Relaxed structures: Fm-3m Ar(110) on I-42d CuInSe2(101)

6 cells of Ar(110) on 3 of CuInSe2(101), with [1-14] along [1-3-1]; the film is strained by +2.3% and −3.2% in the plane and +0.8% along its normal. The learned potential PET-MAD placed the film on the substrate, for up to three pairs of terminations. DFT then relaxed up to 6 Å on each side of the interface, with the rest of the substrate held and the rest of the film rigid, and the same atoms of each slab alone.

The interface (Ar60Cu30In30Se60), relaxed in r2SCAN+rVV10:
180
Lattice="8.6791 6.4874 0 -8.6791 6.4874 0 0 0 60.48" pbc="T T F"
Se -4.401 5.8 7.685
Se 1.385 5.8 7.685
Se 7.171 5.8 7.685
Se -1.185 3.359 8.854
Se -4.078 9.846 8.854
Se 1.708 9.846 8.854
In -5.349 7.661 9.061
In 0.437 7.661 9.061
In 6.223 7.661 9.061
In -2.87 5.156 9.628
In 2.916 5.156 9.628
In 0.023 11.643 9.628
Se -7.359 7.267 10.589
Se -1.573 7.267 10.589
Se 4.214 7.267 10.589
Cu -0.144 2.715 10.911
Cu -3.037 9.202 10.911
Cu 2.749 9.202 10.911
Se -4.494 4.567 11.623
Se 1.292 4.567 11.623
Se -1.601 11.055 11.623
Cu -5.768 6.517 12.252
Cu 0.018 6.517 12.252
Cu 5.804 6.517 12.252
Se -1.458 1.921 12.78
Se -4.351 8.408 12.78
Se 1.434 8.408 12.78
In -2.893 3.944 13.574
In 2.893 3.944 13.574
In 0 10.431 13.574
Se -7.058 5.888 14.222
Se -1.272 5.888 14.222
Se 4.514 5.888 14.222
In 0 1.345 14.869
In -2.893 7.833 14.869
In 2.893 7.833 14.869
Se -4.34 3.368 15.673
Se 1.446 3.368 15.673
Se -1.446 9.855 15.673
Cu -5.786 5.234 16.164
Cu 0 5.234 16.164
Cu 5.786 5.234 16.164
Se -4.514 7.178 16.811
Se 1.272 7.178 16.811
Se 7.058 7.178 16.811
Cu -2.893 2.635 17.459
Cu 2.893 2.635 17.459
Cu 0 9.123 17.459
Se -1.447 4.502 17.95
Se 4.34 4.502 17.95
Se 1.446 10.989 17.95
In 0 0.037 18.753
In -2.893 6.524 18.753
In 2.893 6.524 18.753
Se 1.621 1.981 19.401
Se -1.272 8.469 19.401
Se 4.514 8.469 19.401
In 0 3.926 20.048
In -2.893 10.413 20.048
In 2.893 10.413 20.048
Se -4.34 5.948 20.852
Se 1.447 5.948 20.852
Se 7.233 5.948 20.852
Cu -5.786 7.814 21.343
Cu 0 7.814 21.343
Cu 5.786 7.814 21.343
Se -1.621 3.271 21.99
Se 4.165 3.271 21.99
Se 1.272 9.759 21.99
Cu -2.893 5.216 22.637
Cu 2.893 5.216 22.637
Cu 0 11.703 22.637
Se -7.233 7.082 23.128
Se -1.446 7.082 23.128
Se 4.339 7.082 23.128
In 0 2.617 23.932
In -2.893 9.104 23.932
In 2.893 9.104 23.932
Se -4.165 4.561 24.58
Se 1.621 4.561 24.58
Se -1.272 11.049 24.58
In -5.786 6.506 25.227
In 0 6.506 25.227
In 5.786 6.506 25.227
Se -1.446 2.041 26.031
Se -4.339 8.528 26.031
Se 1.447 8.528 26.031
Cu -2.893 3.907 26.522
Cu 2.893 3.907 26.522
Cu 0 10.395 26.522
Se -7.407 5.852 27.169
Se -1.621 5.852 27.169
Se 4.165 5.851 27.169
Cu 0.003 1.314 27.815
Cu -2.888 7.802 27.813
Cu 2.899 7.802 27.812
Se 1.459 3.165 28.313
Se 4.358 9.649 28.317
Se -1.433 9.654 28.312
In -5.795 5.155 29.108
In -0.015 5.157 29.114
In 5.772 5.157 29.113
Se -4.239 7.184 29.716
Se 1.55 7.182 29.716
Se 7.337 7.18 29.721
In -3.009 2.587 30.531
In 2.776 2.595 30.523
In -0.111 9.085 30.518
Se -1.565 4.715 31.186
Se 4.227 4.714 31.188
Se 1.347 11.198 31.187
Cu 0.311 0.563 31.345
Cu -2.59 7.053 31.343
Cu 3.193 7.058 31.349
Cu 0.004 3.278 31.998
Cu -2.889 9.75 31.987
Cu 2.907 9.752 32.005
Se 1.619 1.885 32.711
Se -1.266 8.365 32.701
Se 4.518 8.354 32.721
Ar 7.565 5.68 34.106
Ar 1.557 5.875 34.18
Ar -4.408 5.993 34.233
Ar -1.642 3.704 35.121
Ar 4.284 3.576 35.27
Ar 1.644 9.906 35.412
Ar -1.143 7.25 36.134
Ar 1.049 1.238 36.38
Ar 5.337 7.18 36.427
Ar -1.499 10.674 37.554
Ar -4.322 7.236 37.736
Ar 0.303 4.377 38.04
Ar 2.216 7.419 38.012
Ar -3.496 3.742 38.536
Ar 3.812 4.067 38.942
Ar 1.754 11.494 38.968
Ar -1.071 1.051 39.359
Ar -1.12 7.606 39.567
Ar 1.743 2.232 41.252
Ar -1.15 4.394 41.252
Ar -4.043 6.556 41.252
Ar 4.636 6.556 41.252
Ar 1.743 8.719 41.252
Ar -1.15 10.881 41.252
Ar -1.15 1.15 43.096
Ar -4.043 3.313 43.096
Ar -6.936 5.475 43.096
Ar 1.743 5.475 43.096
Ar -1.15 7.638 43.096
Ar -4.043 9.8 43.096
Ar 1.743 2.232 44.94
Ar -1.15 4.394 44.94
Ar -4.043 6.556 44.94
Ar 4.636 6.556 44.94
Ar 1.743 8.719 44.94
Ar -1.15 10.881 44.94
Ar -1.15 1.15 46.784
Ar -4.043 3.313 46.784
Ar -6.936 5.475 46.784
Ar 1.743 5.475 46.784
Ar -1.15 7.638 46.784
Ar -4.043 9.8 46.784
Ar 1.745 2.222 48.78
Ar -1.148 4.384 48.78
Ar -4.041 6.547 48.78
Ar 4.638 6.547 48.78
Ar 1.745 8.709 48.78
Ar -1.148 10.872 48.78
Ar -1.142 1.139 50.702
Ar -4.035 3.301 50.702
Ar -6.928 5.464 50.702
Ar 1.751 5.464 50.702
Ar -1.142 7.626 50.702
Ar -4.035 9.789 50.702
Ar 1.744 2.232 52.646
Ar -1.149 4.395 52.646
Ar -4.042 6.557 52.646
Ar 4.637 6.557 52.646
Ar 1.744 8.72 52.646
Ar -1.149 10.882 52.646

The strained slab of Fm-3m Ar(110) alone (Ar60), relaxed in r2SCAN+rVV10:
60
Lattice="8.6791 6.4874 0 -8.6791 6.4874 0 0 0 30.72" pbc="T T F"
Ar -0.628 1.605 6.572
Ar -3.545 3.727 6.581
Ar 1.554 4.821 6.623
Ar -6.52 5.81 6.59
Ar -1.379 6.977 6.599
Ar -4.33 9.036 6.573
Ar 4.809 6.485 7.458
Ar 1.873 8.606 7.517
Ar -1.133 10.655 7.582
Ar 1.846 2.068 9.22
Ar -0.982 4.288 9.218
Ar -3.936 6.394 9.193
Ar 2.331 5.905 10.113
Ar 1.481 11.329 10.149
Ar 7.256 6.999 10.153
Ar -0.633 7.987 10.169
Ar 4.413 9.246 10.178
Ar -3.611 10.02 10.301
Ar 1.893 2.157 12.755
Ar -1 4.32 12.755
Ar -3.893 6.482 12.755
Ar 4.786 6.482 12.755
Ar 1.893 8.645 12.755
Ar -1 10.807 12.755
Ar -1 1.076 14.599
Ar -3.893 3.239 14.599
Ar -6.786 5.401 14.599
Ar 1.893 5.401 14.599
Ar -1 7.563 14.599
Ar -3.893 9.726 14.599
Ar 1.893 2.157 16.443
Ar -1 4.32 16.443
Ar -3.893 6.482 16.443
Ar 4.786 6.482 16.443
Ar 1.893 8.645 16.443
Ar -1 10.807 16.443
Ar -1 1.076 18.287
Ar -3.893 3.239 18.287
Ar -6.786 5.401 18.287
Ar 1.893 5.401 18.287
Ar -1 7.563 18.287
Ar -3.893 9.726 18.287
Ar 1.895 2.148 20.283
Ar -0.998 4.31 20.283
Ar -3.891 6.473 20.283
Ar 4.788 6.473 20.283
Ar 1.895 8.635 20.283
Ar -0.998 10.797 20.283
Ar -0.993 1.065 22.205
Ar -3.886 3.227 22.205
Ar -6.779 5.389 22.205
Ar 1.9 5.389 22.205
Ar -0.993 7.552 22.205
Ar -3.886 9.714 22.205
Ar 1.894 2.158 24.148
Ar -0.999 4.321 24.148
Ar -3.892 6.483 24.148
Ar 4.787 6.483 24.148
Ar 1.894 8.645 24.148
Ar -0.999 10.808 24.148

The interface (Ar60Cu30In30Se60), relaxed in r2SCAN+rVV10:
180
Lattice="8.6791 6.4874 0 -8.6791 6.4874 0 0 0 60.48" pbc="T T F"
Se 1.609 2.059 7.611
Se -1.284 8.546 7.611
Se 4.502 8.546 7.611
Cu 0.001 0.68 8.385
Cu -2.892 7.167 8.385
Cu 2.894 7.167 8.385
Cu 0.295 3.376 8.979
Cu -2.598 9.863 8.979
Cu 3.188 9.863 8.979
Se -4.482 5.729 9.159
Se 1.304 5.729 9.159
Se 7.09 5.729 9.159
In -5.903 7.874 9.803
In -0.117 7.874 9.803
In 5.669 7.874 9.803
Se -1.355 3.284 10.617
Se -4.248 9.772 10.617
Se 1.538 9.772 10.617
In -2.915 5.309 11.207
In 2.871 5.309 11.207
In -0.022 11.796 11.207
Se -7.224 7.289 12.009
Se -1.438 7.289 12.009
Se 4.348 7.289 12.009
Cu 0 2.654 12.501
Cu -2.893 9.141 12.501
Cu 2.893 9.141 12.501
Se -4.514 4.598 13.148
Se 1.272 4.598 13.148
Se -1.621 11.085 13.148
Cu -5.786 6.542 13.796
Cu 0 6.542 13.796
Cu 5.786 6.542 13.796
Se -1.446 1.922 14.287
Se -4.34 8.409 14.287
Se 1.446 8.409 14.287
In -2.893 3.944 15.09
In 2.893 3.944 15.09
In 0 10.431 15.09
Se -7.058 5.888 15.738
Se -1.272 5.888 15.738
Se 4.514 5.888 15.738
In 0 1.345 16.385
In -2.893 7.833 16.385
In 2.893 7.833 16.385
Se -4.34 3.368 17.189
Se 1.446 3.368 17.189
Se -1.446 9.855 17.189
Cu -5.786 5.234 17.68
Cu 0 5.234 17.68
Cu 5.786 5.234 17.68
Se -4.514 7.178 18.327
Se 1.272 7.178 18.327
Se 7.058 7.178 18.327
Cu -2.893 2.635 18.974
Cu 2.893 2.635 18.974
Cu 0 9.123 18.974
Se -1.447 4.502 19.465
Se 4.34 4.502 19.465
Se 1.446 10.989 19.465
In 0 0.037 20.269
In -2.893 6.524 20.269
In 2.893 6.524 20.269
Se 1.621 1.981 20.916
Se -1.272 8.469 20.916
Se 4.514 8.469 20.916
In 0 3.926 21.564
In -2.893 10.413 21.564
In 2.893 10.413 21.564
Se -4.34 5.948 22.367
Se 1.447 5.948 22.367
Se 7.233 5.948 22.367
Cu -5.786 7.814 22.859
Cu 0 7.814 22.859
Cu 5.786 7.814 22.859
Se -1.621 3.271 23.506
Se 4.165 3.271 23.506
Se 1.272 9.759 23.506
Cu -2.893 5.216 24.153
Cu 2.893 5.216 24.153
Cu 0 11.703 24.153
Se -7.233 7.082 24.644
Se -1.446 7.082 24.644
Se 4.339 7.082 24.644
In 0 2.617 25.448
In -2.893 9.104 25.448
In 2.893 9.104 25.448
Se -4.165 4.561 26.095
Se 1.621 4.561 26.095
Se -1.272 11.049 26.095
In -5.786 6.506 26.743
In 0 6.506 26.743
In 5.786 6.506 26.743
Se 1.435 8.528 27.549
Se -1.454 2.039 27.55
Se -4.352 8.53 27.55
Cu -2.903 3.915 28.069
Cu 2.878 3.919 28.077
Cu -0.011 10.407 28.074
Se -7.391 5.863 28.691
Se -1.608 5.859 28.691
Se 4.186 5.857 28.699
Cu -0.113 1.231 29.401
Cu -3.009 7.715 29.397
Cu 2.772 7.707 29.399
Se 4.203 9.664 29.744
Se 1.318 3.184 29.768
Se -1.574 9.666 29.758
In -5.764 5.306 30.691
In -0.01 5.295 30.711
In 5.793 5.29 30.716
In -2.515 2.768 31.327
In 0.411 9.268 31.316
In 3.283 2.785 31.355
Se 1.702 7.084 31.446
Se 7.492 7.093 31.447
Se -4.074 7.104 31.451
Se 1.418 11.131 32.649
Se -1.527 4.636 32.663
Se 4.314 4.63 32.7
Ar 4.25 8.464 34.158
Ar 1.615 1.799 34.27
Ar -1.009 8.378 34.334
Ar 1.161 5.346 35.054
Ar 7.357 5.622 35.133
Ar -3.848 6.549 35.625
Ar 2.051 10.831 36.311
Ar -1.826 3.471 36.435
Ar 4.16 5.867 36.792
Ar 0.473 0.907 37.643
Ar -2.236 9.55 37.624
Ar 0.881 7.66 37.662
Ar 1.355 4.213 38.705
Ar 4.07 9.026 38.751
Ar -5.011 7.831 39.081
Ar -1.949 5.928 39.252
Ar 6.431 6.272 39.52
Ar 0.725 10.655 39.56
Ar 0.805 0.763 41.282
Ar -2.088 2.925 41.282
Ar -4.981 5.088 41.282
Ar 3.698 5.088 41.282
Ar 0.805 7.25 41.282
Ar -2.088 9.412 41.282
Ar 0.805 4.006 43.126
Ar -2.088 6.169 43.126
Ar 6.591 6.169 43.126
Ar -4.981 8.331 43.126
Ar 3.698 8.331 43.126
Ar 0.805 10.494 43.126
Ar 0.805 0.763 44.97
Ar -2.088 2.925 44.97
Ar -4.981 5.088 44.97
Ar 3.698 5.088 44.97
Ar 0.805 7.25 44.97
Ar -2.088 9.412 44.97
Ar 0.805 4.006 46.814
Ar -2.088 6.169 46.814
Ar 6.591 6.169 46.814
Ar -4.981 8.331 46.814
Ar 3.698 8.331 46.814
Ar 0.805 10.494 46.814
Ar 0.807 0.753 48.81
Ar -2.086 2.915 48.81
Ar -4.979 5.078 48.81
Ar 3.7 5.078 48.81
Ar 0.807 7.24 48.81
Ar -2.086 9.403 48.81
Ar 0.813 3.995 50.733
Ar -2.08 6.157 50.733
Ar 6.599 6.157 50.733
Ar -4.973 8.32 50.733
Ar 3.706 8.32 50.733
Ar 0.813 10.482 50.733
Ar 0.806 0.763 52.676
Ar -2.087 2.926 52.676
Ar -4.98 5.088 52.676
Ar 3.699 5.088 52.676
Ar 0.806 7.251 52.676
Ar -2.087 9.413 52.676
